Relaxed point defects in Al2TiO5 (Cmcm)

Each is one defect in a periodic cell, named by the atoms that it adds and removes. Nearby atoms may have rearranged, and its site needn't be the most stable one. Unless it was free, the lattice is the bulk crystal's, which may come from another functional.

One interstitial Br atom (Al24BrO60Ti12, charge +4, atomic moments summing to 0.9 μB), loosely relaxed in HSE06:
97
Lattice="3.5921 -9.347 0 8.9803 4.6735 0 3.5921 0 9.6707" pbc="T T T"
Al 3.594 -8.084 0.523
Al 8.916 -3.383 0.497
Al 1.786 -3.272 0.466
Al 5.386 -3.263 0.468
Al 3.655 1.322 0.453
Al 7.198 1.314 0.524
O 3.588 -2.895 0.609
O 7.157 -2.923 0.639
O 8.995 1.737 0.644
O 5.41 1.774 0.624
O 5.411 -7.588 0.699
O 10.754 -2.929 0.708
O 8.987 -5.082 1.124
O 3.59 -0.379 1.089
O 7.172 -0.413 1.118
O 8.99 4.232 1.111
O 5.128 -5.064 1.209
O 11.036 -0.399 1.204
O 7.236 -7.127 2.417
Ti 5.487 -6.69 2.401
Ti 9.05 -6.359 2.412
Br 3.589 -4.722 2.419
O 12.575 -2.646 2.414
O 8.927 -2.461 2.414
O 5.346 -2.41 2.412
Ti 10.682 -2.031 2.411
Ti 7.12 -1.675 2.414
Ti 3.577 -1.593 2.409
O 7.202 2.219 2.412
O 10.805 2.244 2.411
Ti 8.995 2.953 2.413
O 5.084 -5.053 3.614
O 11.091 -0.392 3.605
O 8.99 -5.073 3.705
O 12.579 -5.107 3.708
O 3.594 -0.379 3.73
O 7.18 -0.417 3.707
O 5.412 -7.575 4.127
O 10.754 -2.912 4.129
O 3.59 -2.888 4.216
O 7.158 -2.922 4.191
O 8.993 1.738 4.172
O 5.409 1.78 4.199
Al 7.247 -8.02 4.347
Al 8.918 -3.378 4.346
Al 12.577 -3.404 4.305
Al 7.196 1.316 4.289
Al 5.387 -3.261 4.368
Al 10.765 1.408 4.364
O 7.156 -6.415 5.445
Al 8.985 -5.984 5.361
Al 3.583 -1.29 5.421
Al 7.197 -1.292 5.387
Al 8.972 3.357 5.383
O 10.782 -6.425 5.488
Al 5.363 -5.995 5.483
O 9.009 -1.763 5.451
O 12.575 -1.804 5.463
O 5.386 -1.736 5.511
Al 10.805 -1.324 5.506
O 10.77 2.931 5.503
O 5.402 -4.259 5.935
O 10.749 0.414 5.917
O 8.971 -4.264 5.99
O 12.578 -4.261 5.962
O 3.588 0.429 5.982
O 7.199 0.429 5.958
Ti 8.974 -2.958 7.249
Ti 5.384 -2.945 7.246
O 3.595 -2.221 7.237
O 7.191 -2.211 7.231
O 10.792 -2.216 7.249
Ti 7.194 1.733 7.211
Ti 7.195 -7.643 7.254
O 5.386 -6.87 7.256
O 8.962 -6.863 7.251
Ti 12.569 -2.999 7.261
Ti 10.768 1.717 7.269
O 8.976 2.462 7.267
O 7.181 -8.931 8.535
O 12.57 -4.274 8.53
O 7.176 0.439 8.502
O 10.804 0.409 8.514
O 5.369 -4.259 8.556
O 8.989 -4.249 8.572
O 7.179 -6.472 9.049
Al 8.958 -5.989 9.008
O 5.391 -1.747 8.978
O 8.981 -1.736 8.987
Al 14.386 -1.317 9.03
O 10.787 2.906 8.998
O 10.747 -6.412 9.053
Al 12.578 -6.003 9.126
O 12.598 -1.767 9.067
Al 7.185 -1.273 9.065
Al 10.791 -1.298 9.125
Al 12.562 3.355 9.108

One interstitial Br atom (Al24BrO60Ti12, charge +3), relaxed in HSE06:
97
Lattice="3.5921 -9.347 0 8.9803 4.6735 0 3.5921 0 9.6707" pbc="T T T"
Al 3.593 -8.111 0.538
Al 8.929 -3.372 0.499
Al 1.79 -3.285 0.473
Al 5.394 -3.275 0.475
Al 3.642 1.326 0.47
Al 7.193 1.316 0.529
O 3.594 -2.864 0.578
O 7.169 -2.913 0.645
O 8.991 1.726 0.639
O 5.402 1.776 0.634
O 5.402 -7.582 0.686
O 10.759 -2.922 0.694
O 8.987 -5.078 1.122
O 3.587 -0.375 1.105
O 7.174 -0.411 1.125
O 8.987 4.197 1.101
O 5.204 -5.045 1.184
O 10.973 -0.382 1.183
O 7.202 -7.119 2.414
Ti 5.432 -6.68 2.401
Ti 9.028 -6.363 2.41
Br 3.589 -4.814 2.419
O 12.573 -2.82 2.413
O 8.962 -2.46 2.416
O 5.355 -2.406 2.414
Ti 10.737 -2.022 2.41
Ti 7.139 -1.682 2.416
Ti 3.581 -1.613 2.413
O 7.191 2.216 2.41
O 10.807 2.238 2.411
Ti 8.994 2.931 2.413
O 5.172 -5.034 3.639
O 11.009 -0.37 3.632
O 8.991 -5.071 3.7
O 12.575 -5.145 3.72
O 3.587 -0.375 3.722
O 7.176 -0.414 3.705
O 5.405 -7.572 4.137
O 10.763 -2.908 4.139
O 3.59 -2.861 4.247
O 7.167 -2.911 4.186
O 8.986 1.724 4.179
O 5.4 1.781 4.188
Al 7.234 -8.018 4.34
Al 8.93 -3.367 4.333
Al 12.577 -3.433 4.287
Al 7.189 1.317 4.29
Al 5.39 -3.27 4.357
Al 10.766 1.393 4.359
O 7.161 -6.412 5.447
Al 5.367 -5.974 5.445
Al 8.98 -5.975 5.362
O 9.009 -1.752 5.447
Al 3.582 -1.297 5.408
Al 7.2 -1.289 5.386
Al 8.965 3.346 5.392
O 10.772 -6.428 5.487
O 12.58 -1.792 5.452
O 5.397 -1.729 5.512
Al 10.808 -1.308 5.462
O 10.759 2.932 5.51
O 5.408 -4.247 5.946
O 10.755 0.42 5.939
O 8.976 -4.253 5.977
O 12.571 -4.261 5.958
O 3.586 0.431 5.981
O 7.19 0.431 5.961
Ti 12.573 -2.982 7.248
Ti 5.391 -2.933 7.246
Ti 8.985 -2.945 7.246
O 3.59 -2.215 7.242
O 7.201 -2.204 7.235
O 10.8 -2.205 7.236
Ti 7.181 1.729 7.225
Ti 7.188 -7.636 7.258
O 5.387 -6.862 7.252
O 8.959 -6.861 7.258
Ti 10.766 1.722 7.268
O 8.966 2.463 7.267
O 7.174 -8.931 8.539
O 12.571 -4.262 8.527
O 5.377 -4.249 8.543
O 7.176 0.434 8.514
O 10.798 0.417 8.525
O 8.995 -4.24 8.552
Al 8.956 -5.972 9.048
O 5.384 -1.743 8.978
O 8.999 -1.73 8.987
O 10.778 2.909 9.003
O 7.178 -6.462 9.053
O 10.748 -6.411 9.052
Al 12.571 -5.993 9.124
O 12.598 -1.758 9.057
Al 7.19 -1.287 9.089
Al 10.796 -1.292 9.127
Al 14.387 -1.301 9.054
Al 12.561 3.345 9.099

One interstitial Br atom (Al24BrO60Ti12, charge +2, atomic moments summing to 0.9 μB), loosely relaxed in HSE06:
97
Lattice="3.5921 -9.347 0 8.9803 4.6735 0 3.5921 0 9.6707" pbc="T T T"
Al 8.929 -3.386 0.492
Al 1.759 -3.332 0.474
Al 5.388 -3.269 0.479
Al 3.622 1.334 0.505
Al 7.187 1.318 0.524
Al 3.603 -8.083 0.553
O 3.574 -2.866 0.561
O 7.171 -2.911 0.637
O 5.399 1.767 0.63
O 8.974 1.758 0.626
O 5.401 -7.536 0.688
O 10.753 -2.956 0.681
O 8.971 -5.089 1.119
O 10.613 -0.452 1.096
O 3.577 -0.384 1.117
O 7.186 -0.409 1.118
O 9 4.218 1.112
O 5.206 -5.004 1.22
Ti 10.736 -1.95 2.347
O 7.206 -7.156 2.405
Ti 9.012 -6.371 2.413
Br 3.601 -4.79 2.4
O 12.572 -2.78 2.42
O 8.959 -2.486 2.418
O 5.37 -2.411 2.399
Ti 7.157 -1.684 2.413
Ti 3.587 -1.64 2.414
O 7.186 2.22 2.41
O 10.797 2.233 2.424
Ti 8.986 2.942 2.412
Ti 5.43 -6.621 2.485
O 10.977 -0.346 3.596
O 5.555 -5.122 3.73
O 8.991 -5.075 3.702
O 12.552 -5.133 3.716
O 3.607 -0.398 3.724
O 7.183 -0.404 3.699
O 10.759 -2.872 4.144
O 5.415 -7.628 4.151
O 7.184 -2.886 4.195
O 8.982 1.735 4.186
O 5.401 1.772 4.189
Al 7.239 -8.045 4.35
Al 8.95 -3.355 4.312
Al 12.562 -3.414 4.278
O 3.615 -2.878 4.262
Al 7.189 1.319 4.296
Al 10.772 1.388 4.339
Al 5.425 -3.327 4.354
Al 5.412 -5.967 5.434
Al 8.984 -5.973 5.365
O 12.603 -1.773 5.427
Al 3.598 -1.314 5.41
Al 7.205 -1.287 5.379
Al 10.814 -1.31 5.405
Al 8.964 3.348 5.386
O 7.19 -6.447 5.49
O 10.767 -6.426 5.493
O 5.41 -1.734 5.512
O 9.007 -1.736 5.454
O 10.762 2.933 5.492
O 12.559 -4.259 5.947
O 10.763 0.417 5.928
O 5.39 -4.244 5.975
O 8.975 -4.248 5.969
O 3.598 0.414 5.993
O 7.185 0.433 5.966
O 5.388 -6.867 7.249
Ti 12.571 -2.974 7.236
Ti 5.394 -2.916 7.246
Ti 8.987 -2.945 7.242
O 3.583 -2.208 7.237
O 7.207 -2.195 7.243
O 10.794 -2.209 7.213
Ti 7.175 1.728 7.242
Ti 7.189 -7.634 7.269
O 8.962 -6.866 7.288
Ti 10.768 1.718 7.252
O 8.967 2.458 7.258
O 12.569 -4.267 8.516
O 5.398 -4.243 8.521
O 7.168 0.437 8.533
O 10.795 0.418 8.52
O 7.182 -8.923 8.555
O 8.994 -4.243 8.559
O 12.572 -1.783 9.008
O 5.372 -1.74 8.978
O 8.996 -1.725 8.994
O 10.771 2.917 8.997
O 7.155 -6.439 9.073
O 10.754 -6.403 9.053
Al 8.949 -5.975 9.091
Al 12.568 -5.995 9.119
Al 7.176 -1.291 9.095
Al 10.791 -1.294 9.12
Al 14.345 -1.293 9.064
Al 12.557 3.355 9.111

One interstitial Br atom (Al24BrO60Ti12, charge +1), loosely relaxed in HSE06:
97
Lattice="3.5921 -9.347 0 8.9803 4.6735 0 3.5921 0 9.6707" pbc="T T T"
Al 3.522 -7.916 0.471
O 5.382 -7.407 0.509
Al 1.789 -3.412 0.545
Al 8.956 -3.362 0.524
Al 5.377 -3.32 0.529
Al 7.195 1.316 0.538
Al 3.647 1.441 0.478
O 7.172 -2.905 0.639
O 10.731 -2.899 0.607
O 5.422 1.795 0.607
O 3.546 -2.838 0.678
O 9.011 1.825 0.681
O 8.985 -5.085 1.127
O 5.339 -5.023 1.13
O 7.205 -0.411 1.142
O 10.753 -0.447 1.125
O 3.761 -0.352 1.195
O 8.799 4.311 1.188
Br 1.784 -0.299 1.513
O 7.171 -7.109 2.335
O 12.575 -2.463 2.345
Ti 8.971 -6.387 2.406
Ti 5.376 -6.349 2.375
O 5.388 -2.494 2.421
O 8.968 -2.474 2.418
Ti 7.186 -1.723 2.42
Ti 10.768 -1.747 2.414
O 7.17 2.156 2.427
Ti 3.586 -1.897 2.536
Ti 8.977 2.763 2.539
O 10.77 1.886 2.572
O 12.56 -5.188 3.728
O 5.399 -5.113 3.706
O 8.963 -5.115 3.702
O 3.596 -0.502 3.736
O 10.784 -0.503 3.732
O 7.152 -0.444 3.719
O 5.382 -7.629 4.15
O 3.627 -2.986 4.208
O 10.787 -2.986 4.163
O 7.19 -2.939 4.188
O 5.345 1.728 4.172
O 8.932 1.676 4.211
Al 7.16 -8.091 4.302
Al 5.43 -3.406 4.332
Al 8.984 -3.384 4.281
Al 12.574 -3.426 4.294
Al 10.773 1.214 4.324
Al 7.118 1.268 4.323
Al 5.375 -6.025 5.361
Al 8.954 -6.005 5.368
Al 10.782 -1.378 5.38
Al 3.586 -1.348 5.417
Al 7.185 -1.339 5.378
Al 8.971 3.317 5.414
O 7.166 -6.467 5.479
O 10.75 -6.468 5.479
O 5.389 -1.793 5.495
O 8.983 -1.784 5.46
O 12.573 -1.807 5.464
O 10.771 2.842 5.46
O 5.4 -4.302 5.979
O 8.97 -4.278 5.959
O 12.575 -4.298 5.963
O 3.566 0.387 5.98
O 7.149 0.388 5.991
O 10.778 0.356 5.982
Ti 7.167 -7.622 7.234
O 5.369 -6.911 7.232
O 8.963 -6.87 7.243
Ti 5.392 -2.966 7.239
Ti 8.981 -2.964 7.217
Ti 12.562 -2.973 7.234
O 3.577 -2.229 7.226
O 7.197 -2.214 7.24
O 10.765 -2.235 7.226
Ti 7.162 1.725 7.24
Ti 10.769 1.68 7.239
O 8.981 2.431 7.219
O 12.582 -4.254 8.531
O 8.949 -4.219 8.538
O 7.205 -8.911 8.562
O 5.354 -4.252 8.551
O 7.158 0.443 8.571
O 10.791 0.417 8.556
O 5.384 -1.771 8.908
O 7.132 -6.388 8.965
O 10.806 -6.375 8.965
O 12.542 -1.757 8.985
O 8.974 -1.74 9.025
O 10.793 2.918 8.991
Al 12.603 -5.964 9.113
Al 8.962 -5.928 9.082
Al 7.196 -1.302 9.074
Al 10.77 -1.309 9.138
Al 14.317 -1.307 9.103
Al 12.557 3.366 9.067

One interstitial Br atom (Al24BrO60Ti12, atomic moments summing to 0.9 μB), loosely relaxed in HSE06:
97
Lattice="3.5921 -9.347 0 8.9803 4.6735 0 3.5921 0 9.6707" pbc="T T T"
Al 3.515 -7.995 0.498
O 5.382 -7.449 0.52
Al 8.96 -3.365 0.523
Al 5.385 -3.343 0.535
Al 7.186 1.305 0.53
Al 3.653 1.363 0.494
Al 1.789 -3.393 0.557
O 7.181 -2.91 0.628
O 10.726 -2.877 0.603
O 5.423 1.815 0.592
O 3.566 -2.866 0.662
O 8.99 1.798 0.66
O 5.359 -5.054 1.132
O 8.97 -5.084 1.122
O 12.153 -5.081 1.122
O 4.003 -0.395 1.127
O 7.201 -0.422 1.128
O 10.754 -0.438 1.128
Br 1.8 -0.262 1.767
O 7.18 -7.132 2.353
Ti 5.381 -6.38 2.376
Ti 8.979 -6.389 2.398
O 5.405 -2.515 2.412
O 8.965 -2.473 2.42
O 12.566 -2.478 2.365
Ti 7.173 -1.726 2.414
Ti 10.762 -1.741 2.409
O 7.152 2.144 2.419
Ti 3.588 -1.827 2.494
O 10.766 1.908 2.533
Ti 8.969 2.842 2.485
O 12.455 -5.164 3.744
O 5.395 -5.124 3.701
O 8.966 -5.109 3.695
O 10.777 -0.49 3.721
O 7.155 -0.445 3.711
O 3.701 -0.483 3.757
O 5.382 -7.629 4.17
O 3.623 -2.962 4.198
O 10.774 -2.96 4.177
O 7.186 -2.936 4.191
O 5.358 1.749 4.185
O 8.936 1.709 4.198
Al 7.177 -8.083 4.31
Al 5.415 -3.405 4.318
Al 8.977 -3.383 4.284
Al 12.56 -3.416 4.298
Al 10.77 1.238 4.295
Al 7.135 1.276 4.303
Al 5.378 -6.013 5.367
Al 8.957 -5.999 5.364
Al 10.773 -1.361 5.377
Al 3.6 -1.344 5.413
Al 7.18 -1.332 5.38
O 10.771 2.87 5.445
Al 8.958 3.321 5.403
O 7.168 -6.459 5.475
O 10.744 -6.46 5.491
O 5.397 -1.793 5.507
O 8.972 -1.778 5.467
O 12.571 -1.798 5.459
O 5.393 -4.288 5.979
O 8.964 -4.276 5.958
O 12.584 -4.29 5.972
O 3.558 0.395 5.986
O 7.157 0.396 5.976
O 10.777 0.374 5.963
Ti 7.171 -7.624 7.245
O 5.372 -6.901 7.233
O 8.96 -6.877 7.243
Ti 8.976 -2.965 7.229
Ti 12.567 -2.969 7.234
O 3.585 -2.232 7.222
O 10.772 -2.239 7.21
Ti 7.161 1.721 7.238
Ti 10.772 1.695 7.23
O 8.975 2.429 7.205
Ti 5.392 -2.956 7.256
O 7.192 -2.221 7.251
O 7.224 -8.919 8.548
O 12.582 -4.252 8.53
O 8.957 -4.242 8.537
O 7.137 0.43 8.549
O 10.777 0.413 8.537
O 5.364 -4.25 8.554
O 10.779 2.902 8.945
O 7.139 -6.409 8.98
O 10.8 -6.398 8.965
O 5.381 -1.758 8.979
O 8.991 -1.773 8.986
O 12.545 -1.752 8.978
Al 8.966 -5.957 9.095
Al 12.591 -5.969 9.109
Al 7.212 -1.296 9.129
Al 10.771 -1.31 9.125
Al 14.33 -1.304 9.111
Al 12.54 3.378 9.127

One interstitial Br atom (Al24BrO60Ti12, charge -1), loosely relaxed in HSE06:
97
Lattice="3.5921 -9.347 0 8.9803 4.6735 0 3.5921 0 9.6707" pbc="T T T"
Al 1.747 -3.372 0.5
Al 5.443 -3.379 0.488
Al 8.977 -3.362 0.536
O 3.598 -2.877 0.53
Al 7.18 1.319 0.531
Al 3.591 -8.028 0.581
O 5.407 -7.58 0.643
O 7.205 -2.863 0.605
O 10.758 -2.897 0.636
Al 3.605 1.302 0.552
O 5.398 1.757 0.632
O 8.954 1.798 0.619
O 5.8 -5.11 1.049
O 8.982 -5.094 1.113
O 3.6 -0.434 1.134
O 7.181 -0.4 1.123
O 10.37 -0.432 1.05
O 8.97 4.25 1.127
O 7.231 -7.191 2.413
Ti 8.969 -6.393 2.408
Ti 5.394 -6.344 2.414
Br 3.597 -4.746 2.413
O 12.573 -2.671 2.413
O 5.4 -2.46 2.408
O 8.937 -2.507 2.413
Ti 3.601 -1.725 2.415
Ti 7.2 -1.702 2.411
Ti 10.774 -1.665 2.414
O 7.18 2.218 2.415
O 10.77 2.214 2.412
Ti 8.972 2.962 2.414
O 8.985 -5.095 3.696
O 12.566 -5.099 3.702
O 3.602 -0.429 3.7
O 7.178 -0.398 3.697
O 5.802 -5.112 3.78
O 10.372 -0.431 3.78
O 5.41 -7.581 4.187
Al 12.575 -3.357 4.246
O 7.195 -2.864 4.211
O 10.761 -2.898 4.185
O 5.396 1.758 4.2
O 8.955 1.798 4.211
Al 7.196 -8.043 4.286
Al 5.435 -3.379 4.329
Al 8.973 -3.362 4.273
O 3.594 -2.876 4.295
Al 7.18 1.318 4.302
Al 10.727 1.3 4.33
Al 5.439 -5.995 5.38
Al 8.983 -5.979 5.367
O 12.582 -1.729 5.419
Al 3.591 -1.318 5.388
Al 7.185 -1.297 5.365
Al 10.737 -1.323 5.379
Al 8.966 3.371 5.374
O 7.222 -6.461 5.545
O 10.761 -6.418 5.506
O 8.952 -1.77 5.545
O 5.403 -1.742 5.51
O 10.758 2.929 5.492
O 8.966 -4.257 5.947
O 12.566 -4.245 5.939
O 5.36 -4.26 5.98
O 3.594 0.412 5.969
O 7.189 0.418 5.965
O 10.808 0.412 5.983
O 5.396 -6.888 7.24
Ti 8.97 -2.949 7.236
Ti 12.568 -2.948 7.225
O 10.778 -2.227 7.195
Ti 10.777 1.732 7.246
O 8.985 2.453 7.228
Ti 7.193 -7.631 7.266
O 8.987 -6.907 7.297
Ti 5.384 -2.939 7.252
O 3.584 -2.197 7.251
O 7.173 -2.216 7.275
Ti 7.192 1.713 7.262
O 5.418 -4.256 8.521
O 8.963 -4.271 8.512
O 12.567 -4.25 8.522
O 7.192 0.404 8.547
O 10.781 0.432 8.536
O 7.175 -8.917 8.558
O 12.553 -1.766 8.928
O 10.815 -6.463 8.967
O 5.364 -1.745 9.006
O 9.006 -1.748 8.979
O 10.765 2.934 8.998
O 7.183 -6.404 9.075
Al 9.027 -6.001 9.121
Al 12.576 -5.976 9.12
Al 7.186 -1.329 9.108
Al 10.786 -1.294 9.122
Al 14.329 -1.315 9.118
Al 12.558 3.376 9.13
